Relaxed crystal structures

Li3V5O10 (P-1), relaxed in r2SCAN+U:
{"group": "P-1", "cell": {"a": 5.047, "b": 5.075, "c": 7.776, "alpha": 74.41, "beta": 73.25, "gamma": 76.88}, "sites": [["Li", "1a", 0, 0, 0], ["Li", "2i", 0.4746, 0.6912, 0.1135], ["V", "1h", 0.5, 0.5, 0.5], ["V", "2i", 0.0219, 0.3796, 0.1865], ["V", "2i", 0.0427, 0.194, 0.5964], ["O", "2i", 0.1884, 0.0419, 0.172], ["O", "2i", 0.2115, 0.6073, 0.9809], ["O", "2i", 0.2188, 0.8251, 0.5555], ["O", "2i", 0.2259, 0.4584, 0.3559], ["O", "2i", 0.2598, 0.3003, 0.7291]]}

Li3V5O10 (P1), relaxed in r2SCAN+U:
{"group": "P1", "cell": {"a": 5.13, "b": 5.915, "c": 6.59, "alpha": 103.82, "beta": 98.42, "gamma": 108.16}, "sites": [["Li", "1a", 0, 0, 0], ["Li", "1a", 0.202, 0.4038, 0.4053], ["Li", "1a", 0.79, 0.6055, 0.6064], ["V", "1a", 0.1905, 0.9062, 0.411], ["V", "1a", 0.3874, 0.3063, 0.8155], ["V", "1a", 0.5894, 0.7245, 0.1999], ["V", "1a", 0.7822, 0.1055, 0.5966], ["V", "1a", 0.9722, 0.4967, 0.0114], ["O", "1a", 0.0649, 0.4259, 0.7132], ["O", "1a", 0.0758, 0.9769, 0.6938], ["O", "1a", 0.2675, 0.8233, 0.1175], ["O", "1a", 0.2838, 0.3811, 0.0955], ["O", "1a", 0.485, 0.2461, 0.5316], ["O", "1a", 0.4995, 0.778, 0.4934], ["O", "1a", 0.6969, 0.6395, 0.9189], ["O", "1a", 0.7116, 0.1795, 0.8914], ["O", "1a", 0.8841, 0.5789, 0.2946], ["O", "1a", 0.9008, 0.0466, 0.3177]]}

MgCrVO4 (Imma), relaxed in r2SCAN+U:
{"group": "Imma", "cell": {"a": 5.907, "b": 5.941, "c": 8.407}, "sites": [["Mg", "4e", 0, 0.25, 0.6263], ["Cr", "4a", 0, 0, 0], ["V", "4c", 0.25, 0.25, 0.25], ["O", "8h", 0, 0.0201, 0.2384], ["O", "8i", 0.2268, 0.25, 0.0075]]}
